Relaxed structures from a DFT study of an adlayer of CH3C on Si-terminated TaSi2(10-12)

They can include metastable forms and reference structures, such as a clean host or a free molecule. Learned potentials proposed many of the starting structures, and made any amorphous part.

A slab (C2H3Si60Ta27), relaxed in rev-vdW-DF2 with the first 45 atoms held:
92
Lattice="14.3049 0 0 -4.6427 10.6756 0 0 0 25" pbc="T T F"
Si 10.787 1.638 6
Si 6.519 2.264 6.038
Si -0.298 5.197 6
Si 9.74 5.822 6.038
Si 2.923 8.755 6
Si -1.344 9.381 6.038
Si 13.721 0.529 6.488
Si 2.636 4.087 6.488
Si 5.857 7.646 6.488
Ta 8.317 0.564 6.88
Si 4.068 1.101 6.86
Ta 11.538 4.123 6.88
Si 7.289 4.66 6.86
Ta 0.454 7.681 6.88
Si 10.509 8.218 6.86
Ta 0.257 3.004 7.31
Ta 3.478 6.563 7.31
Ta 6.698 10.121 7.31
Ta 1.67 0.107 7.74
Ta 4.891 3.665 7.74
Ta 8.112 7.224 7.74
Si 9.069 3.049 7.759
Si -2.015 6.607 7.759
Si 1.205 10.166 7.759
Si 12.182 1.921 8.132
Si 1.098 5.48 8.132
Si 4.319 9.038 8.132
Si 6.761 2.045 8.581
Si 2.493 2.671 8.62
Si 9.981 5.604 8.581
Si 5.714 6.229 8.62
Si -1.103 9.162 8.581
Si 8.935 9.788 8.62
Si 9.695 0.936 9.069
Si -1.389 4.494 9.069
Si 1.831 8.053 9.069
Si 0.042 1.508 9.442
Si 3.263 5.067 9.442
Si 6.483 8.625 9.442
Ta 4.291 0.971 9.461
Ta 7.512 4.53 9.461
Ta 10.733 8.088 9.461
Ta 10.536 3.411 9.891
Ta -0.548 6.97 9.891
Ta 2.672 10.528 9.891
Ta 11.952 0.524 10.3
Si 5.048 3.448 10.314
Ta 0.853 4.073 10.294
Si 8.263 6.997 10.31
Ta 4.084 7.626 10.32
Si -2.813 10.562 10.308
Si 8.183 2.318 10.694
Si 11.397 5.879 10.692
Si 0.314 9.438 10.691
Si 12.774 3.077 11.16
Si 5.938 6.012 11.242
Si 1.682 6.622 11.194
Si 4.919 10.193 11.157
Si 2.683 2.473 11.272
Si 9.144 9.577 11.251
Si 5.636 1.362 11.714
Si 8.865 4.917 11.711
Si -2.226 8.481 11.711
Ta 0.276 1.41 12.029
Ta 3.503 4.983 12.042
Ta 6.735 8.53 12.028
Si 10.402 1.948 12.205
Si -0.745 5.482 12.158
Si 2.494 9.078 12.187
Ta 3.32 0.233 12.38
Ta 6.559 3.775 12.384
Ta 9.764 7.342 12.386
Ta 7.909 0.928 12.843
Ta 11.123 4.48 12.839
Ta 0.029 8.041 12.835
Si 12.215 0.354 12.928
Si 1.091 3.953 12.953
Si 4.41 7.635 12.952
Si 4.145 2.661 13.242
Si 7.392 6.226 13.239
Si -3.722 9.785 13.241
Si 12.901 2.802 13.58
Si 8.861 3.323 13.63
Si -2.22 6.876 13.63
Si 5.183 10.078 13.583
Si 0.993 10.443 13.637
Si 1.755 6.311 13.676
C 3.641 6.261 13.915
H 5.226 5.612 15.255
C 4.151 5.859 15.296
H 3.628 4.962 15.667
H 4.015 6.663 16.038

A slab (C2H3Si60Ta27), relaxed in rev-vdW-DF2 with the first 45 atoms held:
92
Lattice="14.3049 0 0 -4.6427 10.6756 0 0 0 25" pbc="T T F"
Si 10.787 1.638 6
Si 6.519 2.264 6.038
Si -0.298 5.197 6
Si 9.74 5.822 6.038
Si 2.923 8.755 6
Si -1.344 9.381 6.038
Si 13.721 0.529 6.488
Si 2.636 4.087 6.488
Si 5.857 7.646 6.488
Ta 8.317 0.564 6.88
Si 4.068 1.101 6.86
Ta 11.538 4.123 6.88
Si 7.289 4.66 6.86
Ta 0.454 7.681 6.88
Si 10.509 8.218 6.86
Ta 0.257 3.004 7.31
Ta 3.478 6.563 7.31
Ta 6.698 10.121 7.31
Ta 1.67 0.107 7.74
Ta 4.891 3.665 7.74
Ta 8.112 7.224 7.74
Si 9.069 3.049 7.759
Si -2.015 6.607 7.759
Si 1.205 10.166 7.759
Si 12.182 1.921 8.132
Si 1.098 5.48 8.132
Si 4.319 9.038 8.132
Si 6.761 2.045 8.581
Si 2.493 2.671 8.62
Si 9.981 5.604 8.581
Si 5.714 6.229 8.62
Si -1.103 9.162 8.581
Si 8.935 9.788 8.62
Si 9.695 0.936 9.069
Si -1.389 4.494 9.069
Si 1.831 8.053 9.069
Si 0.042 1.508 9.442
Si 3.263 5.067 9.442
Si 6.483 8.625 9.442
Ta 4.291 0.971 9.461
Ta 7.512 4.53 9.461
Ta 10.733 8.088 9.461
Ta 10.536 3.411 9.891
Ta -0.548 6.97 9.891
Ta 2.672 10.528 9.891
Ta 11.952 0.511 10.3
Si 5.049 3.443 10.338
Ta 0.858 4.064 10.284
Si 8.27 6.997 10.313
Ta 4.09 7.63 10.297
Si -2.82 10.555 10.311
Si 8.188 2.31 10.692
Si 11.397 5.883 10.694
Si 0.316 9.436 10.688
Si 12.778 3.08 11.172
Si 5.953 6.024 11.222
Si 1.705 6.608 11.154
Si 4.914 10.196 11.167
Si 2.712 2.466 11.255
Si 9.145 9.571 11.251
Si 5.653 1.359 11.695
Si 8.869 4.902 11.714
Si -2.213 8.463 11.71
Ta 0.288 1.407 12.026
Ta 6.728 8.53 12.024
Ta 3.537 4.934 12.083
Si 10.397 1.93 12.209
Si -0.676 5.477 12.211
Si 2.538 9.046 12.198
Ta 3.329 0.199 12.387
Ta 9.767 7.341 12.386
Ta 6.504 3.809 12.459
Ta 7.913 0.923 12.837
Ta 11.132 4.474 12.837
Ta 0.059 8.024 12.826
Si 12.206 0.269 12.941
Si 1.115 3.834 12.917
Si 4.311 7.436 12.929
Si 7.417 6.242 13.235
Si -3.719 9.769 13.236
Si 4.067 2.475 13.353
Si 12.761 2.648 13.573
Si 8.862 3.317 13.632
Si 1.747 6.25 13.578
Si -2.21 6.867 13.619
Si 4.918 9.793 13.576
Si 1.02 10.405 13.627
C 4.787 4.111 13.793
C 4.794 4.644 15.216
H 5.139 5.694 15.22
H 3.79 4.624 15.677
H 5.478 4.075 15.867

A slab (C2H3Si60Ta27), relaxed in rev-vdW-DF2 with the first 45 atoms held:
92
Lattice="14.3049 0 0 -4.6427 10.6756 0 0 0 25" pbc="T T F"
Si 10.787 1.638 6
Si 6.519 2.264 6.038
Si -0.298 5.197 6
Si 9.74 5.822 6.038
Si 2.923 8.755 6
Si -1.344 9.381 6.038
Si 13.721 0.529 6.488
Si 2.636 4.087 6.488
Si 5.857 7.646 6.488
Ta 8.317 0.564 6.88
Si 4.068 1.101 6.86
Ta 11.538 4.123 6.88
Si 7.289 4.66 6.86
Ta 0.454 7.681 6.88
Si 10.509 8.218 6.86
Ta 0.257 3.004 7.31
Ta 3.478 6.563 7.31
Ta 6.698 10.121 7.31
Ta 1.67 0.107 7.74
Ta 4.891 3.665 7.74
Ta 8.112 7.224 7.74
Si 9.069 3.049 7.759
Si -2.015 6.607 7.759
Si 1.205 10.166 7.759
Si 12.182 1.921 8.132
Si 1.098 5.48 8.132
Si 4.319 9.038 8.132
Si 6.761 2.045 8.581
Si 2.493 2.671 8.62
Si 9.981 5.604 8.581
Si 5.714 6.229 8.62
Si -1.103 9.162 8.581
Si 8.935 9.788 8.62
Si 9.695 0.936 9.069
Si -1.389 4.494 9.069
Si 1.831 8.053 9.069
Si 0.042 1.508 9.442
Si 3.263 5.067 9.442
Si 6.483 8.625 9.442
Ta 4.291 0.971 9.461
Ta 7.512 4.53 9.461
Ta 10.733 8.088 9.461
Ta 10.536 3.411 9.891
Ta -0.548 6.97 9.891
Ta 2.672 10.528 9.891
Ta 11.951 0.516 10.303
Si 5.042 3.445 10.31
Ta 0.867 4.073 10.308
Si 8.269 6.996 10.309
Ta 4.083 7.633 10.307
Si -2.801 10.561 10.32
Si 8.175 2.328 10.692
Si 11.395 5.88 10.693
Si 0.309 9.45 10.73
Si 2.716 2.445 11.236
Si 12.783 3.086 11.176
Si 1.695 6.634 11.189
Si 9.138 9.57 11.236
Si 4.917 10.193 11.161
Si 5.92 6.022 11.26
Si 5.634 1.361 11.722
Si 8.861 4.916 11.714
Si -2.223 8.46 11.679
Ta 0.292 1.409 12.023
Ta 3.513 4.962 12.02
Ta 6.733 8.525 12.024
Si 10.409 1.926 12.202
Si -0.667 5.468 12.217
Si 2.511 9.048 12.169
Ta 6.531 3.792 12.392
Ta 9.763 7.339 12.382
Ta 3.336 0.204 12.49
Ta 7.934 0.929 12.832
Ta 11.128 4.466 12.835
Si 12.217 0.265 12.945
Ta 0.011 8.056 12.885
Si 1.168 3.789 12.954
Si 4.331 7.405 12.95
Si 7.363 6.227 13.245
Si -3.757 9.781 13.225
Si 4.092 2.701 13.265
Si 12.754 2.641 13.577
Si 8.869 3.317 13.615
Si 1.642 6.165 13.603
Si -2.242 6.832 13.599
Si 4.967 9.811 13.563
Si 1.167 10.527 13.746
C -0.423 9.727 14.224
C -0.958 9.793 15.646
H -1.946 9.306 15.695
H 3.562 0.155 16
H -0.297 9.266 16.354

A slab (C2H3Si60Ta27), relaxed in rev-vdW-DF2 with the first 45 atoms held:
92
Lattice="14.3049 0 0 -4.6427 10.6756 0 0 0 25" pbc="T T F"
Si 10.787 1.638 6
Si 6.519 2.264 6.038
Si -0.298 5.197 6
Si 9.74 5.822 6.038
Si 2.923 8.755 6
Si -1.344 9.381 6.038
Si 13.721 0.529 6.488
Si 2.636 4.087 6.488
Si 5.857 7.646 6.488
Ta 8.317 0.564 6.88
Si 4.068 1.101 6.86
Ta 11.538 4.123 6.88
Si 7.289 4.66 6.86
Ta 0.454 7.681 6.88
Si 10.509 8.218 6.86
Ta 0.257 3.004 7.31
Ta 3.478 6.563 7.31
Ta 6.698 10.121 7.31
Ta 1.67 0.107 7.74
Ta 4.891 3.665 7.74
Ta 8.112 7.224 7.74
Si 9.069 3.049 7.759
Si -2.015 6.607 7.759
Si 1.205 10.166 7.759
Si 12.182 1.921 8.132
Si 1.098 5.48 8.132
Si 4.319 9.038 8.132
Si 6.761 2.045 8.581
Si 2.493 2.671 8.62
Si 9.981 5.604 8.581
Si 5.714 6.229 8.62
Si -1.103 9.162 8.581
Si 8.935 9.788 8.62
Si 9.695 0.936 9.069
Si -1.389 4.494 9.069
Si 1.831 8.053 9.069
Si 0.042 1.508 9.442
Si 3.263 5.067 9.442
Si 6.483 8.625 9.442
Ta 4.291 0.971 9.461
Ta 7.512 4.53 9.461
Ta 10.733 8.088 9.461
Ta 10.536 3.411 9.891
Ta -0.548 6.97 9.891
Ta 2.672 10.528 9.891
Ta 11.947 0.509 10.296
Si 5.069 3.447 10.349
Ta 0.86 4.064 10.312
Si 8.265 6.998 10.311
Ta 4.089 7.628 10.303
Si -2.826 10.553 10.303
Si 8.178 2.317 10.699
Si 11.403 5.883 10.697
Si 0.321 9.435 10.687
Si 2.728 2.437 11.162
Si 12.784 3.074 11.164
Si 5.957 6.027 11.231
Si 1.706 6.62 11.17
Si 9.144 9.57 11.243
Si 4.901 10.194 11.164
Si 5.646 1.333 11.712
Si 8.877 4.907 11.726
Si -2.213 8.456 11.71
Ta 0.274 1.386 12.028
Ta 6.731 8.546 12.015
Ta 3.552 4.926 12.094
Si 10.413 1.911 12.194
Si -0.679 5.479 12.186
Si 2.535 9.037 12.217
Ta 3.315 0.178 12.361
Ta 9.774 7.345 12.38
Ta 6.51 3.82 12.509
Ta 7.903 0.929 12.846
Ta 11.142 4.471 12.841
Ta 0.06 8.014 12.821
Si 12.209 0.285 12.938
Si 4.341 7.403 12.944
Si 1.197 3.765 12.977
Si 7.443 6.306 13.203
Si -3.731 9.755 13.235
Si 3.409 2.492 13.459
Si 12.824 2.69 13.566
Si 8.927 3.279 13.624
Si 1.647 6.156 13.589
Si -2.201 6.862 13.615
Si 4.927 9.791 13.57
Si 1.005 10.416 13.622
C 4.653 3.845 13.653
H 6.585 4.009 14.711
C 5.454 4.075 14.901
H 5.337 5.09 15.317
H 5.296 3.307 15.674

A slab (C2H3Si60Ta27), relaxed in rev-vdW-DF2 with the first 45 atoms held:
92
Lattice="14.3049 0 0 -4.6427 10.6756 0 0 0 25" pbc="T T F"
Si 10.787 1.638 6
Si 6.519 2.264 6.038
Si -0.298 5.197 6
Si 9.74 5.822 6.038
Si 2.923 8.755 6
Si -1.344 9.381 6.038
Si 13.721 0.529 6.488
Si 2.636 4.087 6.488
Si 5.857 7.646 6.488
Ta 8.317 0.564 6.88
Si 4.068 1.101 6.86
Ta 11.538 4.123 6.88
Si 7.289 4.66 6.86
Ta 0.454 7.681 6.88
Si 10.509 8.218 6.86
Ta 0.257 3.004 7.31
Ta 3.478 6.563 7.31
Ta 6.698 10.121 7.31
Ta 1.67 0.107 7.74
Ta 4.891 3.665 7.74
Ta 8.112 7.224 7.74
Si 9.069 3.049 7.759
Si -2.015 6.607 7.759
Si 1.205 10.166 7.759
Si 12.182 1.921 8.132
Si 1.098 5.48 8.132
Si 4.319 9.038 8.132
Si 6.761 2.045 8.581
Si 2.493 2.671 8.62
Si 9.981 5.604 8.581
Si 5.714 6.229 8.62
Si -1.103 9.162 8.581
Si 8.935 9.788 8.62
Si 9.695 0.936 9.069
Si -1.389 4.494 9.069
Si 1.831 8.053 9.069
Si 0.042 1.508 9.442
Si 3.263 5.067 9.442
Si 6.483 8.625 9.442
Ta 4.291 0.971 9.461
Ta 7.512 4.53 9.461
Ta 10.733 8.088 9.461
Ta 10.536 3.411 9.891
Ta -0.548 6.97 9.891
Ta 2.672 10.528 9.891
Ta 11.955 0.522 10.329
Si 5.045 3.439 10.313
Ta 0.867 4.082 10.303
Si 8.264 6.999 10.311
Ta 4.084 7.634 10.303
Si -2.824 10.567 10.316
Si 8.179 2.323 10.698
Si 11.393 5.883 10.683
Si 0.323 9.441 10.696
Si 12.774 3.061 11.212
Si 1.698 6.648 11.172
Si 4.903 10.199 11.171
Si 2.679 2.449 11.26
Si 5.905 6.005 11.252
Si 9.128 9.564 11.269
Si 5.645 1.365 11.716
Si 8.855 4.921 11.727
Si -2.189 8.443 11.671
Ta 0.267 1.374 12.049
Ta 3.486 4.957 12.033
Ta 6.708 8.512 12.011
Si 10.372 1.965 12.204
Si -0.698 5.528 12.161
Si 2.523 9.046 12.201
Ta 3.335 0.217 12.387
Ta 6.537 3.789 12.39
Ta 9.767 7.34 12.389
Ta 7.907 0.918 12.84
Ta 11.137 4.5 12.821
Ta 0.047 8.043 12.844
Si 1.037 3.885 12.948
Si 4.339 7.392 12.944
Si 11.988 0.239 12.984
Si 4.126 2.658 13.238
Si 7.347 6.225 13.236
Si -3.606 9.742 13.184
Si 8.864 3.33 13.638
Si 1.685 6.235 13.582
Si -2.222 6.889 13.633
Si 4.913 9.768 13.581
Si 1.005 10.442 13.626
Si 12.994 2.915 13.68
C 13.291 1.083 13.992
C 13.68 0.631 15.398
H 9.231 10.221 15.447
H 0.29 1.141 15.742
H 12.879 0.851 16.124

A slab (C8H12Si60Ta27), relaxed in rev-vdW-DF2 with the first 45 atoms held:
107
Lattice="14.3049 0 0 -4.6427 10.6756 0 0 0 25" pbc="T T F"
Si 10.787 1.638 6
Si 6.519 2.264 6.038
Si -0.298 5.197 6
Si 9.74 5.822 6.038
Si 2.923 8.755 6
Si -1.344 9.381 6.038
Si 13.721 0.529 6.488
Si 2.636 4.087 6.488
Si 5.857 7.646 6.488
Ta 8.317 0.564 6.88
Si 4.068 1.101 6.86
Ta 11.538 4.123 6.88
Si 7.289 4.66 6.86
Ta 0.454 7.681 6.88
Si 10.509 8.218 6.86
Ta 0.257 3.004 7.31
Ta 3.478 6.563 7.31
Ta 6.698 10.121 7.31
Ta 1.67 0.107 7.74
Ta 4.891 3.665 7.74
Ta 8.112 7.224 7.74
Si 9.069 3.049 7.759
Si -2.015 6.607 7.759
Si 1.205 10.166 7.759
Si 12.182 1.921 8.132
Si 1.098 5.48 8.132
Si 4.319 9.038 8.132
Si 6.761 2.045 8.581
Si 2.493 2.671 8.62
Si 9.981 5.604 8.581
Si 5.714 6.229 8.62
Si -1.103 9.162 8.581
Si 8.935 9.788 8.62
Si 9.695 0.936 9.069
Si -1.389 4.494 9.069
Si 1.831 8.053 9.069
Si 0.042 1.508 9.442
Si 3.263 5.067 9.442
Si 6.483 8.625 9.442
Ta 4.291 0.971 9.461
Ta 7.512 4.53 9.461
Ta 10.733 8.088 9.461
Ta 10.536 3.411 9.891
Ta -0.548 6.97 9.891
Ta 2.672 10.528 9.891
Ta 11.938 0.512 10.313
Si 5.036 3.45 10.31
Ta 0.854 4.069 10.319
Si 8.263 7.006 10.313
Ta 4.069 7.635 10.321
Si -2.803 10.57 10.317
Si 8.168 2.325 10.682
Si 11.39 5.87 10.684
Si 0.301 9.439 10.721
Si 2.738 2.476 11.234
Si 12.78 3.066 11.184
Si 5.942 6.038 11.24
Si 1.7 6.625 11.179
Si 9.157 9.586 11.222
Si 4.914 10.188 11.186
Si 5.618 1.373 11.706
Si 8.849 4.932 11.71
Si -2.232 8.47 11.676
Ta 0.303 1.423 12.049
Si 10.318 1.951 12.125
Ta 3.519 4.992 12.052
Si -0.765 5.499 12.133
Ta 6.735 8.547 12.061
Si 2.437 9.08 12.115
Ta 6.543 3.788 12.378
Ta 9.772 7.337 12.377
Ta 3.335 0.214 12.476
Ta 7.897 0.943 12.832
Ta 11.104 4.471 12.835
Si 12.268 0.58 12.939
Si 1.197 4.114 12.947
Si 4.398 7.683 12.942
Ta -0.005 8.061 12.896
Si -3.745 9.78 13.227
Si 4.134 2.701 13.272
Si 7.364 6.219 13.258
Si 8.856 3.325 13.634
Si -2.254 6.826 13.623
Si 12.919 2.875 13.68
Si 1.803 6.387 13.684
Si 5.048 9.985 13.678
Si 1.122 10.551 13.752
C 0.467 2.747 13.924
C 3.666 6.311 13.921
C 6.902 9.886 13.922
C -0.466 9.702 14.22
H 2.05 2.149 15.283
C 0.97 2.373 15.313
H 5.254 5.712 15.274
C 4.176 5.946 15.31
H 8.497 9.288 15.272
C 7.419 9.521 15.309
H 0.463 1.469 15.692
H 3.665 5.05 15.7
H 6.911 8.624 15.702
H -1.974 9.298 15.71
C -0.981 9.775 15.65
H 3.554 0.137 16.01
H 0.813 3.184 16.046
H 4.03 6.763 16.037
H 7.272 10.339 16.035
H -0.319 9.238 16.349

A slab (C8H12Si60Ta27), relaxed in rev-vdW-DF2 with the first 45 atoms held:
107
Lattice="14.3049 0 0 -4.6427 10.6756 0 0 0 25" pbc="T T F"
Si 10.787 1.638 6
Si 6.519 2.264 6.038
Si -0.298 5.197 6
Si 9.74 5.822 6.038
Si 2.923 8.755 6
Si -1.344 9.381 6.038
Si 13.721 0.529 6.488
Si 2.636 4.087 6.488
Si 5.857 7.646 6.488
Ta 8.317 0.564 6.88
Si 4.068 1.101 6.86
Ta 11.538 4.123 6.88
Si 7.289 4.66 6.86
Ta 0.454 7.681 6.88
Si 10.509 8.218 6.86
Ta 0.257 3.004 7.31
Ta 3.478 6.563 7.31
Ta 6.698 10.121 7.31
Ta 1.67 0.107 7.74
Ta 4.891 3.665 7.74
Ta 8.112 7.224 7.74
Si 9.069 3.049 7.759
Si -2.015 6.607 7.759
Si 1.205 10.166 7.759
Si 12.182 1.921 8.132
Si 1.098 5.48 8.132
Si 4.319 9.038 8.132
Si 6.761 2.045 8.581
Si 2.493 2.671 8.62
Si 9.981 5.604 8.581
Si 5.714 6.229 8.62
Si -1.103 9.162 8.581
Si 8.935 9.788 8.62
Si 9.695 0.936 9.069
Si -1.389 4.494 9.069
Si 1.831 8.053 9.069
Si 0.042 1.508 9.442
Si 3.263 5.067 9.442
Si 6.483 8.625 9.442
Ta 4.291 0.971 9.461
Ta 7.512 4.53 9.461
Ta 10.733 8.088 9.461
Ta 10.536 3.411 9.891
Ta -0.548 6.97 9.891
Ta 2.672 10.528 9.891
Ta 11.938 0.511 10.319
Si 5.042 3.447 10.313
Ta 0.848 4.077 10.321
Si 8.282 7.011 10.317
Ta 4.074 7.629 10.313
Si -2.827 10.568 10.31
Si 8.17 2.312 10.684
Si 11.385 5.881 10.721
Si 0.305 9.442 10.682
Si 2.721 2.479 11.24
Si 12.784 3.066 11.179
Si 5.936 6.028 11.222
Si 1.693 6.629 11.186
Si 9.18 9.593 11.234
Si 4.917 10.182 11.184
Si 5.628 1.374 11.711
Si 8.852 4.912 11.676
Si -2.245 8.49 11.707
Ta 6.745 8.54 12.049
Ta 0.299 1.434 12.052
Si 10.319 1.94 12.133
Ta 3.514 4.988 12.061
Si -0.783 5.521 12.115
Si 2.455 9.068 12.125
Ta 3.322 0.23 12.378
Ta 6.551 3.778 12.377
Ta 9.777 7.331 12.476
Ta 7.884 0.912 12.835
Ta 0.033 8.06 12.832
Si 12.281 0.555 12.948
Si 1.178 4.124 12.943
Ta 11.079 4.502 12.895
Si 4.405 7.696 12.939
Si 7.339 6.221 13.228
Si 4.143 2.661 13.258
Si -3.731 9.818 13.272
Si 8.83 3.267 13.623
Si 0.993 10.442 13.634
Si 12.888 2.829 13.683
Si 1.828 6.426 13.677
Si 5.055 9.993 13.68
Si -2.098 6.991 13.751
C 0.445 2.751 13.921
C 3.682 6.327 13.922
C 6.908 9.864 13.924
C 10.619 6.143 14.22
H 2.032 2.148 15.275
C 0.954 2.386 15.31
H 5.273 5.72 15.272
C 4.197 5.958 15.309
H 8.486 9.25 15.283
C 7.41 9.491 15.315
C 10.101 6.22 15.648
H 0.44 1.492 15.702
H 3.684 5.064 15.702
H 9.106 5.747 15.707
H 6.889 8.6 15.705
H 0.812 3.205 16.036
H 4.055 6.777 16.035
H 9.997 7.259 16.005
H 7.269 10.311 16.041
H 10.761 5.683 16.35

A slab (C8H12Si60Ta27), relaxed in rev-vdW-DF2 with the first 45 atoms held:
107
Lattice="14.3049 0 0 -4.6427 10.6756 0 0 0 25" pbc="T T F"
Si 10.787 1.638 6
Si 6.519 2.264 6.038
Si -0.298 5.197 6
Si 9.74 5.822 6.038
Si 2.923 8.755 6
Si -1.344 9.381 6.038
Si 13.721 0.529 6.488
Si 2.636 4.087 6.488
Si 5.857 7.646 6.488
Ta 8.317 0.564 6.88
Si 4.068 1.101 6.86
Ta 11.538 4.123 6.88
Si 7.289 4.66 6.86
Ta 0.454 7.681 6.88
Si 10.509 8.218 6.86
Ta 0.257 3.004 7.31
Ta 3.478 6.563 7.31
Ta 6.698 10.121 7.31
Ta 1.67 0.107 7.74
Ta 4.891 3.665 7.74
Ta 8.112 7.224 7.74
Si 9.069 3.049 7.759
Si -2.015 6.607 7.759
Si 1.205 10.166 7.759
Si 12.182 1.921 8.132
Si 1.098 5.48 8.132
Si 4.319 9.038 8.132
Si 6.761 2.045 8.581
Si 2.493 2.671 8.62
Si 9.981 5.604 8.581
Si 5.714 6.229 8.62
Si -1.103 9.162 8.581
Si 8.935 9.788 8.62
Si 9.695 0.936 9.069
Si -1.389 4.494 9.069
Si 1.831 8.053 9.069
Si 0.042 1.508 9.442
Si 3.263 5.067 9.442
Si 6.483 8.625 9.442
Ta 4.291 0.971 9.461
Ta 7.512 4.53 9.461
Ta 10.733 8.088 9.461
Ta 10.536 3.411 9.891
Ta -0.548 6.97 9.891
Ta 2.672 10.528 9.891
Ta 11.948 0.516 10.293
Si 5.031 3.45 10.315
Ta 0.856 4.061 10.316
Si 8.267 7.003 10.33
Ta 4.069 7.629 10.317
Si -2.794 10.564 10.318
Si 8.172 2.319 10.677
Si 11.4 5.86 10.677
Si 0.305 9.439 10.725
Si 4.93 10.165 11.142
Si 2.729 2.469 11.239
Si 12.769 3.056 11.183
Si 5.949 6.033 11.24
Si 1.697 6.62 11.178
Si 9.174 9.594 11.195
Si 5.626 1.359 11.709
Si 8.862 4.923 11.688
Si -2.234 8.446 11.682
Ta 0.289 1.416 12.044
Si 10.343 1.932 12.127
Ta 3.508 4.99 12.055
Si -0.776 5.497 12.143
Ta 6.777 8.514 12.071
Si 2.475 9.088 12.144
Ta 6.557 3.751 12.383
Ta 3.337 0.211 12.467
Ta 9.71 7.367 12.451
Ta 7.92 0.931 12.817
Ta 11.108 4.474 12.821
Si 4.426 7.675 12.929
Ta -0.006 8.062 12.898
Si 12.164 0.455 12.954
Si 1.15 4.096 12.961
Si -3.709 9.805 13.212
Si 4.137 2.694 13.267
Si 7.313 6.042 13.345
Si 8.89 3.293 13.631
Si -2.26 6.832 13.64
Si 5.247 10.12 13.578
Si 12.82 2.768 13.684
Si 1.807 6.384 13.675
C 8.011 7.69 13.798
Si 1.132 10.572 13.76
C 0.395 2.703 13.913
C 3.68 6.314 13.919
C -0.439 9.702 14.224
C 7.999 8.216 15.223
H 8.347 9.266 15.236
H 1.983 2.102 15.268
C 0.903 2.327 15.302
H 5.231 5.66 15.298
C 4.165 5.945 15.318
C -0.972 9.776 15.648
H 0.395 1.422 15.68
H 3.612 5.078 15.717
H 6.989 8.195 15.671
H -1.96 9.288 15.7
H 8.675 7.644 15.879
H 3.551 0.138 16.003
H 0.746 3.134 16.038
H 4.05 6.778 16.032
H -0.31 9.249 16.355

A slab (C8H12Si60Ta27), relaxed in rev-vdW-DF2 with the first 45 atoms held:
107
Lattice="14.3049 0 0 -4.6427 10.6756 0 0 0 25" pbc="T T F"
Si 10.787 1.638 6
Si 6.519 2.264 6.038
Si -0.298 5.197 6
Si 9.74 5.822 6.038
Si 2.923 8.755 6
Si -1.344 9.381 6.038
Si 13.721 0.529 6.488
Si 2.636 4.087 6.488
Si 5.857 7.646 6.488
Ta 8.317 0.564 6.88
Si 4.068 1.101 6.86
Ta 11.538 4.123 6.88
Si 7.289 4.66 6.86
Ta 0.454 7.681 6.88
Si 10.509 8.218 6.86
Ta 0.257 3.004 7.31
Ta 3.478 6.563 7.31
Ta 6.698 10.121 7.31
Ta 1.67 0.107 7.74
Ta 4.891 3.665 7.74
Ta 8.112 7.224 7.74
Si 9.069 3.049 7.759
Si -2.015 6.607 7.759
Si 1.205 10.166 7.759
Si 12.182 1.921 8.132
Si 1.098 5.48 8.132
Si 4.319 9.038 8.132
Si 6.761 2.045 8.581
Si 2.493 2.671 8.62
Si 9.981 5.604 8.581
Si 5.714 6.229 8.62
Si -1.103 9.162 8.581
Si 8.935 9.788 8.62
Si 9.695 0.936 9.069
Si -1.389 4.494 9.069
Si 1.831 8.053 9.069
Si 0.042 1.508 9.442
Si 3.263 5.067 9.442
Si 6.483 8.625 9.442
Ta 4.291 0.971 9.461
Ta 7.512 4.53 9.461
Ta 10.733 8.088 9.461
Ta 10.536 3.411 9.891
Ta -0.548 6.97 9.891
Ta 2.672 10.528 9.891
Ta 11.941 0.522 10.303
Si 5.053 3.45 10.322
Ta 0.854 4.064 10.313
Si 8.266 7.006 10.327
Ta 4.075 7.623 10.312
Si -2.814 10.562 10.314
Si 8.164 2.317 10.717
Si 11.397 5.871 10.676
Si 0.309 9.429 10.684
Si 4.936 10.158 11.147
Si 2.705 2.462 11.23
Si 12.766 3.063 11.189
Si 5.957 6.027 11.228
Si 1.699 6.623 11.187
Si 9.181 9.603 11.205
Si 5.639 1.338 11.68
Si 8.848 4.926 11.7
Si -2.23 8.464 11.703
Ta 0.275 1.419 12.051
Si 10.314 1.944 12.108
Ta 3.515 4.982 12.054
Si -0.772 5.508 12.132
Ta 6.781 8.512 12.062
Si 2.502 9.068 12.17
Ta 3.337 0.212 12.375
Ta 6.565 3.735 12.484
Ta 9.704 7.383 12.451
Ta 11.125 4.497 12.825
Ta 0.023 8.03 12.834
Ta 7.88 0.933 12.882
Si 4.439 7.672 12.935
Si 12.125 0.468 12.962
Si 1.146 4.111 12.956
Si 4.126 2.651 13.227
Si -3.672 9.806 13.228
Si 7.285 6.098 13.353
Si -2.234 6.892 13.637
Si 5.213 10.071 13.607
Si 0.973 10.386 13.623
Si 12.823 2.767 13.689
Si 9.024 3.395 13.742
Si 1.835 6.424 13.676
C 8.024 7.743 13.796
C 0.396 2.714 13.913
C 3.7 6.31 13.924
C 7.435 2.562 14.229
C 8.014 8.261 15.223
H 8.373 9.307 15.242
H 1.995 2.099 15.254
C 0.919 2.34 15.297
H 5.243 5.651 15.312
C 4.176 5.934 15.324
H 0.406 1.444 15.686
H 5.946 2.192 15.745
C 6.946 2.651 15.666
H 3.619 5.066 15.717
H 7.002 8.25 15.668
H 8.681 7.679 15.88
H 0.78 3.153 16.029
H 6.861 3.692 16.021
H 4.056 6.765 16.04
H 7.613 2.108 16.357
